Relaxed structures: Fm-3m ThP(100) on Fd-3m Ge(100)

1 cell of ThP(100) on 1 of Ge(100), with [01-1] along [011]; the film is strained by −3.4% and −3.4% in the plane and +0.8% along its normal. The learned potential PET-MAD placed the film on the substrate, for up to three pairs of terminations. DFT then relaxed up to 6 Å on each side of the interface, with the rest of the substrate held and the rest of the film rigid, and the same atoms of each slab alone.

The interface (16 Ge, 2 H, 4 P and 4 Th atoms), relaxed in r2SCAN+rVV10:
26
Lattice="4.0008 0 0 0 4.0008 0 0 0 48" pbc="T T F"
H 1.194 2.016 7.127
H 2.812 2.007 7.132
Ge 0.005 2.009 8.072
Ge 0.003 0.008 9.449
Ge 2.004 0.005 10.858
Ge 2.001 2.005 12.279
Ge 0 2 13.696
Ge 0 0 15.11
Ge 2 0 16.525
Ge 2 2 17.939
Ge 0 2 19.354
Ge 0 0 20.768
Ge 2 0 22.183
Ge 2 2 23.597
Ge 0 1.999 25.019
Ge 3.999 3.999 26.433
Ge 1.999 3.997 27.89
Ge 1.996 1.996 29.298
Th 3.994 1.997 31.823
P 1.993 3.997 32.218
P 3.994 1.997 34.864
Th 1.993 3.998 35.075
Th 3.994 1.997 37.942
P 1.993 3.997 37.955
Th 1.996 3.995 40.763
P 3.998 1.994 40.98

The strained slab of Fm-3m ThP(100) alone (4 P and 4 Th atoms), relaxed in r2SCAN+rVV10:
8
Lattice="4.0008 0 0 0 4.0008 0 0 0 22.4" pbc="T T F"
P 1.993 3.995 6.666
Th 3.993 1.995 6.942
P 3.992 1.996 9.738
Th 1.992 3.996 9.766
Th 3.991 1.997 12.658
P 1.99 3.997 12.671
Th 1.993 3.994 15.478
P 3.995 1.994 15.695
